Relaxed crystal structures

LiCuP (P4/nmm), relaxed in r2SCAN:
{"group": "P4/nmm", "origin": 2, "cell": {"a": 3.705, "c": 6.11}, "sites": [["Li", "2c", 0.25, 0.25, 0.345], ["Cu", "2a", 0.75, 0.25, 0], ["P", "2c", 0.25, 0.25, 0.7636]]}

LiCuP (C2/m), relaxed in r2SCAN:
{"group": "C2/m", "cell": {"a": 10.025, "b": 3.911, "c": 6.303, "beta": 137.48}, "sites": [["Li", "4i", 0.5726, 0, 0.3175], ["Cu", "4i", 0.815, 0, 0.2293], ["P", "4i", 0.1451, 0, 0.0881]]}

VCu2 (I4/mmm), relaxed in r2SCAN:
{"group": "I4/mmm", "cell": {"a": 2.568, "c": 11.167}, "sites": [["V", "2a", 0, 0, 0], ["Cu", "4e", 0, 0, 0.3282]]}

VCu2 (Cmme), relaxed in r2SCAN:
{"group": "Cmme", "cell": {"a": 3.375, "b": 3.702, "c": 11.573}, "sites": [["V", "4g", 0, 0.25, 0.0891], ["Cu", "4g", 0, 0.25, 0.4214], ["Cu", "4g", 0, 0.25, 0.7376]]}

V (C2/m), no spin, relaxed in r2SCAN:
{"group": "C2/m", "cell": {"a": 3.739, "b": 3.003, "c": 13.806, "beta": 92.5}, "sites": [["V", "4i", 0.7624, 0, 0.0769]]}
